Relaxed surfaces of SiFe6Co (R3m)

Miller indices refer to the conventional cell with roughly a = 4.0 Å, c = 19.6 Å. A slab's termination, or an adsorbate's site, needn't be the most stable one. Unless it was free, the lattice is the bulk crystal's, which may come from another functional.

A (11-20) slab (6 Co, 36 Fe and 6 Si atoms, net moment 103.3 μB), relaxed in r2SCAN:
48
Lattice="6.9081 0 0 2.3027 6.5875 0 0 0 24.1109" pbc="T T F"
Fe 6.928 2.502 7.014
Fe 4.55 5.697 6.998
Si 6.877 0.027 7.108
Fe 2.326 1.586 7.129
Fe 4.6 3.257 7.059
Fe 2.3 4.104 7.052
Fe 6.91 5.021 7.095
Co 4.617 0.84 7.18
Fe 5.757 4.112 9.021
Si 3.449 0.004 9.087
Co 1.162 0.824 9.081
Fe 5.786 1.615 9.078
Fe 3.46 2.492 9.054
Fe 1.153 3.292 9.051
Fe 3.456 4.99 9.055
Fe 8.055 5.746 9.081
Si 6.905 0.008 11.064
Co 4.605 0.834 11.061
Fe 2.309 1.604 11.062
Fe 6.92 2.499 11.066
Fe 4.611 3.292 11.051
Fe 2.297 4.101 11.058
Fe 6.897 4.981 11.062
Fe 4.599 5.74 11.061
Si 3.451 0.008 13.047
Co 1.151 0.834 13.05
Fe 5.763 1.604 13.049
Fe 3.466 2.499 13.045
Fe 3.443 4.981 13.049
Fe 8.053 5.74 13.05
Fe 1.157 3.292 13.06
Fe 5.751 4.101 13.053
Si 6.903 0.004 15.024
Co 4.616 0.824 15.03
Fe 2.332 1.615 15.033
Fe 4.601 5.746 15.03
Fe 6.914 2.492 15.057
Fe 4.607 3.292 15.06
Fe 2.303 4.112 15.09
Fe 6.91 4.99 15.056
Co 1.163 0.84 16.931
Si 3.423 0.027 17.003
Fe 5.78 1.586 16.982
Fe 3.456 5.021 17.016
Fe 3.474 2.502 17.097
Fe 1.146 3.257 17.052
Fe 5.754 4.104 17.059
Fe 8.004 5.697 17.113

A (01-18) slab (6 Co, 36 Fe and 6 Si atoms, net moment 103 μB), relaxed in r2SCAN with the first 16 atoms held:
48
Lattice="3.9884 0 0 0 11.324 0 0 0 24.2656" pbc="T T F"
Si 0 0.177 11.134
Co 1.994 1.594 11.137
Fe 0 2.975 11.089
Fe 1.994 4.433 11.148
Fe 0 5.831 11.124
Fe 1.994 7.242 11.117
Fe 1.994 10.068 11.11
Fe 0 8.694 11.168
Fe 1.994 0.166 13.098
Fe 1.994 3.022 13.133
Fe 0 4.433 13.126
Fe 0 7.258 13.119
Si 1.994 8.691 13.143
Co 0 10.109 13.146
Fe 0 1.624 13.157
Fe 1.994 5.884 13.177
Fe 1.994 4.419 7.028
Fe 0 0.154 7.103
Fe 1.994 1.589 7.059
Si 0 5.817 7.146
Fe 0 8.523 7.104
Fe 1.994 10.075 7.103
Fe 0 3.051 7.205
Co 1.994 7.162 7.196
Fe 1.994 0.186 9.128
Fe 0 1.563 9.082
Si 1.994 2.997 9.139
Co 0 4.404 9.138
Fe 1.994 5.756 9.108
Fe 1.994 8.634 9.106
Fe 0 10.046 9.077
Fe 0 7.234 9.154
Fe 1.994 1.632 15.14
Fe 0 3.071 15.144
Fe 1.994 4.456 15.111
Si 0 5.886 15.136
Fe 0 8.676 15.137
Fe 0 0.223 15.162
Co 1.994 7.286 15.174
Fe 1.994 10.133 15.187
Si 1.994 3.13 17.132
Co 0 4.459 17.061
Fe 1.994 5.81 17.081
Fe 1.994 0.314 17.179
Fe 0 1.695 17.18
Fe 0 7.32 17.211
Fe 1.994 8.693 17.152
Fe 0 10.147 17.172

A (01-15) slab (4 Co, 24 Fe and 4 Si atoms, net moment 69.9 μB), relaxed in r2SCAN with the first 12 atoms held:
32
Lattice="3.9884 0 0 1.9942 8.7485 0 0 0 24.199" pbc="T T F"
Co 3.988 5.588 10.312
Si 1.994 4.208 10.635
Fe 3.988 2.808 10.94
Fe 1.994 1.484 11.313
Fe 3.988 0.06 11.597
Fe 3.988 7.437 11.927
Fe 1.994 6.081 12.272
Fe 3.988 4.649 12.549
Co 1.994 3.316 12.913
Si 3.988 1.935 13.236
Fe 1.994 0.535 13.541
Fe 1.994 7.96 13.913
Fe 3.988 1.933 7.2
Fe 1.994 0.296 7.415
Co 1.994 7.794 7.796
Si 3.988 6.473 8.059
Fe 1.994 5.091 8.2
Fe 1.994 2.393 8.806
Fe 3.988 3.825 8.774
Fe 3.988 0.964 9.312
Fe 3.988 8.345 9.68
Fe 1.994 6.892 9.972
Fe 3.988 6.55 14.198
Fe 1.994 5.169 14.537
Fe 3.988 3.793 14.883
Fe 1.994 2.345 15.247
Co 3.988 1.012 15.469
Si 3.988 8.487 15.794
Fe 1.994 7.099 16.176
Fe 3.988 5.714 16.463
Fe 1.994 4.335 16.811
Fe 3.988 2.822 17

A (1 1 -2 12) slab (9 Co, 54 Fe and 9 Si atoms, net moment 157.1 μB), relaxed in r2SCAN with the first 28 atoms held:
72
Lattice="6.9081 0 0 2.3027 10.3453 0 0 0 25.55" pbc="T T F"
Co 3.454 0.113 10.88
Fe 2.303 2.708 10.89
Fe 8.059 5.27 10.861
Fe 6.908 7.851 10.854
Fe 1.151 0.6 11.469
Fe 6.908 3.214 11.502
Fe 5.757 5.834 11.544
Si 4.605 8.394 11.512
Fe 4.605 3.733 12.131
Fe 3.454 6.313 12.124
Co 2.303 8.921 12.149
Fe 5.757 1.17 12.16
Fe 6.908 9.407 12.739
Fe 3.454 1.676 12.772
Fe 2.303 4.297 12.814
Si 8.059 6.856 12.781
Fe 1.151 2.195 13.401
Fe 6.908 4.775 13.393
Co 5.757 7.383 13.419
Fe 4.605 9.978 13.43
Fe 6.908 0.138 14.042
Fe 3.454 7.87 14.009
Fe 5.757 2.759 14.084
Si 4.605 5.319 14.051
Fe 4.605 0.657 14.67
Fe 3.454 3.238 14.663
Co 2.303 5.845 14.689
Fe 8.059 8.44 14.7
Fe 5.965 7.323 7.123
Co 6.939 4.867 7.22
Si 5.798 2.72 7.747
Fe 4.623 5.234 7.72
Fe 3.514 7.826 7.714
Fe 0.05 0.19 7.77
Fe 4.642 0.628 8.208
Fe 2.25 5.751 8.276
Fe 8.068 8.413 8.251
Co 3.499 3.156 8.401
Fe 1.164 3.58 8.896
Si 2.334 1.122 8.997
Fe 6.924 6.32 9
Fe 5.76 8.936 8.984
Fe 3.44 9.414 9.544
Co 6.909 1.621 9.625
Fe 5.775 4.246 9.636
Fe 4.589 6.815 9.568
Fe 4.622 2.115 10.205
Fe 3.444 4.741 10.215
Fe 2.291 7.369 10.255
Si 8.053 9.919 10.27
Fe 2.301 1.21 15.336
Si 1.171 3.788 15.292
Fe 6.921 6.338 15.295
Fe 5.773 8.959 15.338
Fe 6.892 1.742 15.925
Fe 3.45 9.459 15.918
Co 5.778 4.305 15.99
Fe 4.624 6.892 15.983
Si 4.558 2.288 16.553
Fe 3.473 4.762 16.6
Fe 2.303 7.393 16.55
Fe 8.086 10.102 16.649
Co 2.244 2.74 17.16
Fe 3.47 0.212 17.283
Fe 8.061 5.346 17.289
Fe 6.951 7.948 17.27
Si 1.141 0.693 17.747
Fe 6.888 3.234 17.763
Fe 5.698 5.882 17.841
Fe 4.584 8.478 17.865
Fe 3.265 6.393 18.442
Fe 2.262 8.861 18.418

A (21-31) slab (8 Co, 48 Fe and 8 Si atoms, net moment 139.5 μB), relaxed in r2SCAN with the first 24 atoms held:
64
Lattice="6.9784 0 0 -3.4192 9.9829 0 0 0 24.3971" pbc="T T F"
Co -2.252 9.586 10.325
Fe 2.43 8.8 10.485
Fe 0.075 7.993 10.65
Si -2.273 7.189 10.814
Fe 2.354 6.383 10.978
Fe -0.011 5.573 11.143
Fe 4.66 4.783 11.304
Fe 2.344 3.99 11.466
Co 0.027 3.196 11.628
Fe 4.71 2.41 11.788
Fe 2.355 1.603 11.953
Si 0.006 0.799 12.116
Fe 1.214 9.977 12.281
Fe -1.151 9.167 12.446
Fe 3.52 8.376 12.607
Fe 1.205 7.583 12.769
Co -1.112 6.789 12.93
Fe 3.57 6.003 13.091
Fe 1.215 5.196 13.255
Si -1.133 4.392 13.419
Fe 3.494 3.587 13.583
Fe 1.129 2.777 13.748
Fe 5.8 1.986 13.91
Fe 3.484 1.193 14.071
Fe 2.509 5.646 7.133
Fe 0.084 4.788 7.313
Fe 4.655 4.085 7.417
Fe 2.356 3.243 7.561
Co 0.059 2.447 7.825
Fe 4.755 1.652 7.905
Fe 2.379 0.808 7.977
Si 0.027 0.06 8.233
Fe 1.238 9.198 8.325
Fe 3.467 7.596 8.559
Fe -1.116 8.387 8.582
Fe 1.162 6.801 8.82
Co -1.135 6 8.999
Fe 3.575 5.23 9.217
Fe 1.221 4.412 9.346
Fe 3.515 2.792 9.645
Si -1.113 3.607 9.561
Fe 1.161 1.973 9.849
Fe 5.812 1.202 10.013
Fe 3.495 0.397 10.145
Co 1.157 0.388 14.221
Fe 2.429 9.593 14.412
Fe 0.071 8.788 14.567
Si -2.28 7.982 14.684
Fe 2.36 7.182 14.927
Fe 0.018 6.359 15.013
Fe 4.656 5.575 15.143
Fe 2.363 4.764 15.395
Co 0.077 3.964 15.573
Fe 4.727 3.244 15.731
Fe 2.364 2.382 15.914
Si 0.001 1.588 15.97
Fe 4.607 0.791 16.193
Fe -1.165 9.926 16.292
Fe 3.459 9.197 16.614
Co -1.139 7.583 16.712
Fe 1.163 8.365 16.706
Fe 3.594 6.723 16.929
Si -1.186 5.265 17.097
Fe 1.112 5.995 17.117

A (0 2 -2 13) slab (9 Co, 54 Fe and 9 Si atoms, net moment 156.3 μB), relaxed in r2SCAN with the first 28 atoms held:
72
Lattice="3.9884 0 0 1.9942 19.9401 0 0 0 24.2452" pbc="T T F"
Fe 3.988 10.521 10.18
Fe 1.994 9.118 10.329
Fe 3.988 7.729 10.493
Fe 1.994 6.273 10.581
Co 3.988 4.904 10.768
Si 1.994 3.493 10.908
Fe 3.988 2.065 11.029
Fe 1.994 0.704 11.225
Fe 1.994 19.195 11.321
Fe 3.988 17.792 11.47
Fe 1.994 16.403 11.634
Fe 3.988 14.947 11.723
Co 1.994 13.577 11.909
Si 3.988 12.167 12.049
Fe 1.994 10.739 12.17
Fe 3.988 9.378 12.366
Fe 1.994 7.928 12.462
Fe 3.988 6.525 12.611
Fe 1.994 5.137 12.775
Fe 3.988 3.68 12.864
Co 1.994 2.311 13.051
Si 3.988 0.9 13.19
Fe 3.988 19.412 13.311
Fe 1.994 18.051 13.507
Fe 3.988 16.602 13.603
Fe 1.994 15.199 13.752
Fe 3.988 13.81 13.917
Fe 1.994 12.354 14.005
Fe 1.994 0.04 7.199
Fe 3.988 1.702 7.209
Co 1.994 18.693 7.426
Fe 1.994 15.953 7.543
Si 3.988 17.349 7.519
Fe 1.994 13.154 7.859
Fe 3.988 14.62 7.859
Fe 3.988 11.735 8.056
Fe 1.994 10.347 8.192
Fe 3.988 8.821 8.35
Co 1.994 7.468 8.549
Fe 1.994 4.711 8.607
Si 3.988 6.109 8.653
Fe 1.994 1.939 8.853
Fe 3.988 3.367 9.016
Fe 3.988 0.457 9.176
Fe 3.988 18.994 9.359
Fe 1.994 17.519 9.476
Co 3.988 16.167 9.641
Si 1.994 14.764 9.792
Fe 3.988 13.338 9.877
Fe 1.994 11.972 10.061
Co 3.988 10.972 14.203
Si 1.994 9.576 14.31
Fe 3.988 8.151 14.429
Fe 1.994 6.776 14.607
Fe 3.988 5.346 14.742
Fe 1.994 3.936 14.903
Fe 3.988 2.521 15.066
Fe 1.994 1.036 15.24
Co 1.994 19.629 15.284
Si 3.988 18.312 15.436
Fe 1.994 16.88 15.629
Fe 3.988 15.502 15.756
Fe 1.994 14.026 15.89
Fe 3.988 12.58 16.016
Fe 3.988 9.705 16.249
Fe 1.994 11.22 16.22
Co 1.994 8.359 16.369
Si 3.988 7.046 16.57
Fe 1.994 5.623 16.773
Fe 3.988 4.212 16.879
Fe 3.988 1.281 17.043
Fe 1.994 2.797 17.048

A (0 2 -2 13) slab (9 Co, 54 Fe and 9 Si atoms, net moment 156 μB), relaxed in r2SCAN with the first 28 atoms held:
72
Lattice="3.9884 0 0 1.9942 19.9401 0 0 0 24.261" pbc="T T F"
Fe 3.988 15.459 10.249
Fe 1.994 14.009 10.344
Fe 3.988 12.606 10.493
Fe 3.988 9.761 10.746
Fe 1.994 11.218 10.658
Co 1.994 8.392 10.933
Si 3.988 6.981 11.073
Fe 1.994 5.553 11.193
Fe 3.988 4.192 11.39
Fe 1.994 2.743 11.486
Fe 3.988 1.34 11.634
Fe 3.988 19.891 11.799
Fe 1.994 18.435 11.887
Co 3.988 17.066 12.074
Si 1.994 15.655 12.214
Fe 3.988 14.227 12.334
Fe 1.994 12.866 12.531
Fe 3.988 11.417 12.627
Fe 1.994 10.014 12.775
Fe 3.988 8.625 12.94
Fe 1.994 7.169 13.028
Co 3.988 5.799 13.215
Si 1.994 4.389 13.355
Fe 3.988 2.961 13.476
Fe 1.994 1.6 13.672
Fe 3.988 0.15 13.768
Fe 3.988 18.688 13.917
Fe 1.994 17.299 14.081
Fe 3.988 6.457 7.145
Fe 1.994 5.057 7.23
Fe 3.988 3.62 7.389
Co 1.994 2.259 7.599
Si 3.988 0.931 7.684
Fe 3.988 19.463 7.702
Fe 3.988 16.646 8.034
Fe 1.994 18.118 8.024
Fe 1.994 15.227 8.227
Fe 3.988 13.84 8.36
Fe 1.994 12.312 8.512
Co 3.988 10.963 8.716
Fe 3.988 8.251 8.831
Si 1.994 9.61 8.809
Fe 1.994 6.86 9.016
Fe 3.988 5.356 9.187
Fe 1.994 3.93 9.362
Fe 3.988 2.536 9.542
Fe 1.994 1.063 9.638
Co 1.994 19.661 9.804
Fe 1.994 16.83 10.04
Si 3.988 18.259 9.952
Fe 3.988 15.84 14.194
Co 1.994 14.46 14.371
Si 3.988 13.068 14.471
Fe 1.994 11.642 14.598
Fe 3.988 10.265 14.766
Fe 1.994 8.832 14.914
Fe 3.988 7.42 15.071
Fe 3.988 4.507 15.299
Co 1.994 3.181 15.424
Fe 1.994 5.967 15.379
Si 3.988 1.842 15.596
Fe 1.994 0.41 15.807
Fe 1.994 18.981 15.919
Fe 3.988 17.509 16.063
Fe 1.994 16.066 16.189
Fe 1.994 13.196 16.416
Fe 3.988 14.707 16.395
Co 3.988 11.859 16.533
Si 1.994 10.54 16.747
Fe 3.988 9.134 16.919
Fe 3.988 6.277 17.09
Fe 1.994 7.813 17.081

A (21-34) slab (9 Co, 54 Fe and 9 Si atoms, net moment 157.1 μB), relaxed in r2SCAN with the first 32 atoms held:
72
Lattice="6.9784 0 0 2.2795 10.3031 0 0 0 24.8871" pbc="T T F"
Fe 4.624 2.065 10.233
Fe 3.408 4.65 10.244
Si 2.286 7.214 10.23
Fe 8.129 9.781 10.219
Co 2.307 2.577 10.86
Fe 8.079 5.16 10.869
Fe 6.913 7.734 10.866
Fe 5.774 10.302 10.857
Si 1.146 0.518 11.492
Fe 6.989 3.085 11.481
Fe 5.764 5.672 11.495
Fe 4.548 8.257 11.506
Fe 5.773 1.039 12.128
Fe 4.634 3.606 12.119
Co 3.447 6.185 12.122
Fe 2.24 8.768 12.131
Fe 8.129 6.693 12.744
Fe 3.408 1.562 12.768
Si 2.286 4.126 12.754
Fe 6.903 9.28 12.757
Fe 1.101 2.072 13.393
Fe 6.913 4.646 13.391
Fe 5.774 7.214 13.381
Co 4.586 9.793 13.384
Fe 5.764 2.585 14.02
Fe 4.548 5.169 14.031
Si 3.426 7.734 14.016
Fe 2.29 10.301 14.006
Fe 4.634 0.519 14.643
Co 3.447 3.097 14.647
Fe 2.24 5.68 14.655
Fe 8.053 8.254 14.653
Fe 7.155 4.76 7.137
Fe 5.863 7.271 7.111
Fe 4.741 9.839 7.121
Co 1.245 2.083 7.234
Fe 5.938 2.598 7.74
Fe 4.65 5.182 7.667
Fe 3.47 7.769 7.738
Si 0.074 0.065 7.754
Fe 4.632 0.523 8.237
Fe 3.473 3.047 8.21
Fe 8.035 8.302 8.197
Co 2.315 5.683 8.358
Fe 2.293 1.027 9.02
Si 1.19 3.593 9.037
Fe 7.004 6.209 8.982
Fe 5.777 8.776 8.977
Fe 6.936 1.553 9.637
Fe 5.773 4.135 9.561
Fe 4.619 6.695 9.572
Co 3.431 9.259 9.613
Si 2.271 1.033 15.233
Fe 1.139 3.6 15.272
Fe 6.919 6.188 15.289
Fe 5.708 8.759 15.258
Fe 6.931 1.542 15.932
Fe 5.752 4.133 15.938
Co 4.576 6.69 15.88
Fe 3.365 9.261 15.891
Si 3.402 4.65 16.505
Fe 4.558 2.064 16.553
Fe 2.32 7.199 16.587
Fe 8.036 9.813 16.589
Co 3.419 0.013 17.034
Fe 2.202 2.608 17.246
Fe 8.017 5.132 17.224
Fe 6.913 7.716 17.204
Si 4.615 8.297 17.624
Fe 1.16 0.446 17.711
Fe 5.641 5.717 17.714
Fe 6.847 3.053 17.754

A (21-37) slab (9 Co, 54 Fe and 9 Si atoms, net moment 158.2 μB), relaxed in r2SCAN with the first 28 atoms held:
72
Lattice="8.9729 0 0 -2.7681 8.5352 0 0 0 24.6491" pbc="T T F"
Co 5.34 7.3 10.315
Fe 3.596 0.181 10.469
Fe 8.056 1.598 10.625
Fe 3.537 3.02 10.784
Fe -0.937 4.409 10.917
Si 3.551 5.805 11.057
Fe -0.937 7.204 11.198
Fe 6.322 0.063 11.335
Co 1.794 1.491 11.5
Fe 6.255 2.907 11.654
Fe 1.742 4.324 11.81
Fe 6.196 5.746 11.969
Fe 1.722 7.135 12.102
Si -2.763 8.532 12.242
Fe 4.491 1.395 12.383
Fe 0.009 2.789 12.52
Co 4.453 4.217 12.685
Fe -0.058 5.633 12.839
Fe 4.402 7.051 12.995
Fe -0.117 8.472 13.154
Fe 7.149 1.326 13.287
Si 2.664 2.722 13.427
Fe 7.15 4.121 13.568
Fe 2.668 5.515 13.705
Co -1.86 6.943 13.869
Fe 2.601 8.36 14.024
Fe 0.856 1.241 14.18
Fe 5.31 2.663 14.339
Fe 6.525 2.14 7.104
Fe 1.796 3.419 7.316
Fe 6.383 4.792 7.377
Si 1.772 6.166 7.672
Fe 6.376 7.606 7.657
Fe 4.688 0.359 7.805
Co 0.039 1.836 8.017
Fe 4.511 3.278 8.053
Fe -0.082 4.727 8.167
Fe 4.452 6.114 8.361
Fe -0.087 7.522 8.451
Si 7.228 0.33 8.71
Fe 2.716 1.695 8.731
Fe 7.217 3.185 9.025
Co 2.686 4.553 9.128
Fe -1.835 6.015 9.281
Fe 2.656 7.4 9.45
Fe 0.885 0.286 9.61
Fe 5.368 1.675 9.68
Si 0.891 3.067 9.896
Fe 5.351 4.498 9.986
Fe 0.877 5.873 10.153
Fe 0.843 4.042 14.5
Si 5.307 5.457 14.592
Fe 0.851 6.857 14.772
Fe 5.312 8.242 14.909
Co 3.544 1.141 15.052
Fe 8.036 2.541 15.222
Fe 3.489 3.962 15.358
Fe -1.018 5.365 15.476
Fe 3.483 6.75 15.702
Si -0.976 8.195 15.751
Fe 6.29 1.069 16.042
Fe 1.779 2.437 16.141
Co 6.218 3.891 16.192
Fe 1.668 5.242 16.442
Fe 6.225 6.737 16.65
Fe 1.61 8.147 16.669
Si 4.465 2.412 16.814
Fe -0.102 0.924 16.862
Fe -0.216 3.75 17.122
Fe 4.409 5.102 17.181
Co -0.214 6.498 17.267
Fe 4.28 7.866 17.554

A (01-12) slab (4 Co, 24 Fe and 4 Si atoms, net moment 68.8 μB), relaxed in r2SCAN with the first 10 atoms held:
32
Lattice="3.9884 0 0 0 6.9784 0 0 0 27.1668" pbc="T T F"
Fe 0 2.354 11.948
Co 1.994 5.866 11.956
Fe 1.994 1.205 12.766
Si 0 4.705 12.77
Fe 0 0.075 13.591
Fe 1.994 3.52 13.576
Fe 0 2.43 14.414
Fe 1.994 5.828 14.382
Fe 1.994 1.214 15.209
Co 0 4.726 15.217
Fe 0 2.415 7.215
Fe 1.994 0.965 7.937
Fe 0 4.825 7.962
Fe 1.994 3.453 8.558
Co 0 0.069 8.796
Si 1.994 5.814 9.44
Fe 0 2.365 9.523
Fe 1.994 1.199 10.33
Fe 0 4.684 10.281
Fe 1.994 3.572 11.15
Fe 0 6.971 11.17
Fe 0 0.056 16.047
Si 1.994 3.585 16.028
Fe 0 2.413 16.784
Fe 1.994 5.902 16.883
Fe 1.994 1.249 17.607
Fe 0 4.722 17.751
Co 1.994 3.541 18.41
Fe 0 0.134 18.589
Si 0 2.581 19.135
Fe 1.994 5.795 19.279
Fe 1.994 1.299 19.907

A (21-31) slab (8 Co, 48 Fe and 8 Si atoms, net moment 139.6 μB), relaxed in r2SCAN with the first 24 atoms held:
64
Lattice="6.9784 0 0 -3.4192 9.9829 0 0 0 24.3973" pbc="T T F"
Fe 2.344 3.99 10.327
Co 0.027 3.196 10.489
Fe 4.71 2.41 10.65
Fe 2.355 1.603 10.814
Si 0.006 0.799 10.978
Fe 1.214 9.977 11.142
Fe -1.151 9.167 11.307
Fe 3.52 8.376 11.468
Fe 1.205 7.583 11.63
Co -1.112 6.789 11.792
Fe 3.57 6.003 11.952
Fe 1.215 5.196 12.117
Si -1.133 4.392 12.281
Fe 3.494 3.587 12.445
Fe 1.129 2.777 12.61
Fe 5.8 1.986 12.771
Fe 3.484 1.193 12.933
Co 1.167 0.4 13.095
Fe 2.43 9.596 13.255
Fe 0.075 8.79 13.419
Si -2.273 7.985 13.583
Fe 2.354 7.18 13.747
Fe -0.011 6.37 13.913
Fe 4.66 5.58 14.074
Fe 1.317 9.22 7.256
Si -3.307 9.927 7.263
Fe 3.49 7.574 7.55
Fe -1.143 8.414 7.468
Fe 1.17 6.818 7.71
Co -1.104 6.041 7.984
Fe 3.6 5.206 8.075
Fe 1.238 4.377 8.158
Si -1.124 3.668 8.414
Fe 3.501 2.791 8.506
Fe 5.726 1.249 8.721
Fe 1.137 1.957 8.687
Fe 3.46 0.412 8.992
Co -2.241 9.574 9.254
Fe 2.42 8.819 9.362
Fe 0.077 8.003 9.498
Si -2.266 7.189 9.717
Fe 2.362 6.388 9.801
Fe 0.013 5.566 10.012
Fe 4.666 4.791 10.185
Fe 2.341 4.789 14.249
Co 0.009 3.98 14.388
Fe 4.698 3.196 14.569
Fe 2.336 2.401 14.728
Si -0.024 1.591 14.832
Fe 4.626 0.776 15.079
Fe -1.154 9.951 15.148
Fe 3.554 9.154 15.455
Fe 1.234 8.364 15.583
Co -1.06 7.579 15.703
Fe 3.587 6.766 15.85
Fe 1.203 5.976 16.088
Si -1.155 5.195 16.156
Fe 3.463 4.347 16.379
Fe 1.096 3.519 16.47
Fe 5.709 2.807 16.742
Co 1.066 1.152 16.847
Fe 3.391 1.909 16.846
Fe 5.688 0.404 17.142
Fe -0.278 9.431 17.243

A (0 1 -1 11) slab (7 Co, 42 Fe and 7 Si atoms, net moment 120.5 μB), relaxed in r2SCAN with the first 22 atoms held:
56
Lattice="3.9884 0 0 1.9942 14.2756 0 0 0 25.0716" pbc="T T F"
Co 3.988 9.553 10.46
Fe 1.994 10.927 10.607
Fe 3.988 12.362 10.871
Fe 1.994 13.75 11.044
Fe 1.994 0.872 11.236
Fe 3.988 2.302 11.49
Fe 1.994 3.671 11.626
Si 3.988 5.086 11.852
Co 1.994 6.489 12.054
Fe 3.988 7.863 12.201
Fe 1.994 9.298 12.465
Fe 3.988 10.686 12.638
Fe 1.994 12.084 12.83
Fe 3.988 13.514 13.084
Fe 3.988 0.606 13.22
Si 1.994 2.022 13.446
Co 3.988 3.425 13.648
Fe 1.994 4.799 13.795
Fe 3.988 6.234 14.059
Fe 1.994 7.622 14.232
Fe 3.988 9.019 14.424
Fe 1.994 10.449 14.678
Si 3.988 0.061 7.262
Co 1.994 1.403 7.373
Fe 3.988 2.728 7.48
Fe 1.994 4.256 7.673
Fe 3.988 5.641 7.868
Fe 1.994 7.069 8.012
Fe 3.988 8.492 8.361
Fe 1.994 9.869 8.383
Si 3.988 11.239 8.693
Co 1.994 12.554 8.843
Fe 3.988 13.874 8.905
Fe 3.988 1.14 9.344
Fe 1.994 2.539 9.459
Fe 3.988 3.948 9.626
Fe 1.994 5.389 9.873
Fe 3.988 6.758 10.016
Si 1.994 8.162 10.275
Fe 3.988 11.823 14.793
Si 1.994 13.226 15.026
Co 1.994 0.331 15.251
Fe 3.988 1.708 15.401
Fe 1.994 3.143 15.646
Fe 3.988 4.555 15.823
Fe 1.994 6.023 16.134
Fe 3.988 7.47 16.214
Fe 1.994 8.795 16.547
Si 3.988 10.218 16.601
Co 1.994 11.549 16.749
Fe 3.988 12.883 16.942
Fe 3.988 0.054 17.283
Fe 1.994 1.414 17.394
Fe 3.988 2.844 17.606
Fe 1.994 4.191 17.829
Fe 3.988 5.675 17.881

A (10-11) slab (4 Co, 24 Fe and 4 Si atoms, net moment 69.4 μB), relaxed in r2SCAN with the first 12 atoms held:
32
Lattice="3.9884 0 0 -1.9942 6.6874 0 0 0 27.3216" pbc="T T F"
Fe 0 2.367 11.333
Fe 1.994 6.647 11.753
Fe 1.994 4.23 12.176
Co 1.994 1.813 12.598
Fe 0 6.104 13.017
Fe 0 3.647 13.447
Si 0 1.196 13.875
Fe 1.994 5.43 14.304
Fe 1.994 2.962 14.735
Fe 1.994 0.554 15.156
Fe 0 4.825 15.578
Co 0 2.407 16.001
Si 0 0.089 7.272
Fe 1.994 4.333 7.475
Fe 1.994 1.793 7.949
Fe 0 5.975 8.241
Fe 0 3.595 8.693
Co 0 1.223 9.242
Fe 1.994 5.481 9.62
Fe 1.994 3.03 10.011
Si 1.994 0.584 10.483
Fe 0 4.826 10.886
Fe 0 0.012 16.437
Fe 1.994 4.249 16.847
Si 1.994 1.787 17.24
Fe 0 6.033 17.765
Fe 0 3.549 18.076
Fe 0 1.178 18.662
Fe 1.994 5.392 19.053
Co 1.994 2.972 19.352
Fe 1.994 0.464 19.85
Fe 0 4.422 20.218

A (21-34) slab (9 Co, 54 Fe and 9 Si atoms, net moment 157 μB), relaxed in r2SCAN with the first 32 atoms held:
72
Lattice="6.9784 0 0 2.2795 10.3031 0 0 0 24.8868" pbc="T T F"
Fe 6.939 1.553 10.244
Fe 5.773 4.126 10.241
Fe 4.634 6.694 10.232
Co 3.447 9.273 10.235
Fe 4.624 2.065 10.87
Fe 3.408 4.65 10.881
Si 2.286 7.214 10.867
Fe 8.129 9.781 10.857
Co 2.307 2.577 11.497
Fe 8.079 5.16 11.506
Fe 6.913 7.734 11.504
Fe 5.774 10.302 11.494
Si 1.146 0.518 12.129
Fe 6.989 3.085 12.119
Fe 5.764 5.672 12.133
Fe 4.548 8.257 12.144
Fe 5.773 1.039 12.766
Fe 4.634 3.606 12.756
Co 3.447 6.185 12.76
Fe 2.24 8.768 12.768
Fe 3.408 1.562 13.406
Si 2.286 4.126 13.392
Fe 8.129 6.693 13.381
Fe 6.903 9.28 13.395
Fe 1.101 2.072 14.03
Fe 6.913 4.646 14.028
Fe 5.774 7.214 14.018
Co 4.586 9.793 14.022
Fe 2.29 10.301 14.643
Fe 5.764 2.585 14.657
Fe 4.548 5.169 14.668
Si 3.426 7.734 14.654
Fe 3.507 1.576 7.155
Fe 2.242 4.139 7.202
Fe 7.041 9.253 7.151
Si 8.095 6.658 7.263
Fe 6.909 4.64 7.702
Fe 5.77 7.233 7.691
Fe 4.633 9.806 7.657
Co 1.228 2.075 7.802
Fe 5.854 2.528 8.334
Fe 4.617 5.156 8.32
Fe 3.416 7.715 8.322
Si 0.015 0.026 8.369
Fe 4.633 0.498 8.943
Fe 3.491 3.087 8.969
Co 2.319 5.661 9.001
Fe 8.098 8.266 8.976
Fe 2.29 1.024 9.638
Si 1.151 3.608 9.644
Fe 6.972 6.17 9.61
Fe 5.756 8.753 9.599
Fe 4.633 0.521 15.297
Co 3.443 3.097 15.263
Fe 2.245 5.682 15.285
Fe 8.076 8.262 15.35
Si 2.244 1.054 15.819
Fe 1.133 3.599 15.885
Fe 6.902 6.182 15.91
Fe 5.653 8.757 15.906
Co 4.589 6.664 16.549
Fe 6.882 1.572 16.644
Fe 5.789 4.152 16.664
Fe 3.374 9.33 16.698
Si 3.379 4.606 17.147
Fe 4.477 2.107 17.151
Fe 2.25 7.135 17.177
Fe 7.937 9.787 17.247
Co 3.287 0.052 17.631
Fe 2.082 2.493 17.785
Fe 7.987 5.079 17.762
Fe 6.739 7.638 17.759
